Relaxed structures: P-3m1 PtSe2(0001) on Fm-3m Au(111)

4 cells of PtSe2(0001) on 7 of Au(111), with [1-210] along [2-31]; the film is strained by +3.1% and +3.1% in the plane and −4.6% along its normal. The learned potential PET-MAD placed the film on the substrate, for up to three pairs of terminations. DFT then relaxed up to 6 Å on each side of the interface, with the rest of the substrate held and the rest of the film rigid, and the same atoms of each slab alone.

The strained slab of P-3m1 PtSe2(0001) alone (12 Pt and 24 Se atoms), relaxed in r2SCAN+rVV10:
36
Lattice="-1.4537 7.5535 0 -5.8147 -5.0357 0 0 0 25.92" pbc="T T F"
Se -5.626 -4.144 6.648
Se -2.719 -1.626 6.648
Se -6.353 -0.367 6.648
Se -3.445 2.15 6.648
Pt -4.899 -2.046 7.899
Pt -1.991 0.472 7.9
Pt -5.626 1.731 7.899
Pt -2.719 4.248 7.899
Se -4.172 0.052 9.129
Se -1.265 2.57 9.13
Se -4.899 3.828 9.13
Se -1.992 6.346 9.13
Se -5.626 -4.142 11.721
Se -2.719 -1.624 11.721
Se -6.353 -0.365 11.721
Se -3.446 2.153 11.721
Pt -4.9 -2.044 12.962
Pt -1.993 0.474 12.962
Pt -5.627 1.733 12.962
Pt -2.72 4.251 12.962
Se -4.172 0.055 14.201
Se -1.265 2.572 14.201
Se -4.899 3.831 14.201
Se -1.992 6.349 14.201
Se -5.622 -4.141 16.834
Se -2.715 -1.623 16.834
Se -6.349 -0.364 16.834
Se -3.442 2.154 16.834
Pt -4.895 -2.042 18.061
Pt -1.987 0.476 18.061
Pt -5.622 1.735 18.061
Pt -2.714 4.253 18.061
Se -4.167 0.056 19.303
Se -1.26 2.574 19.303
Se -4.894 3.833 19.303
Se -1.987 6.35 19.303
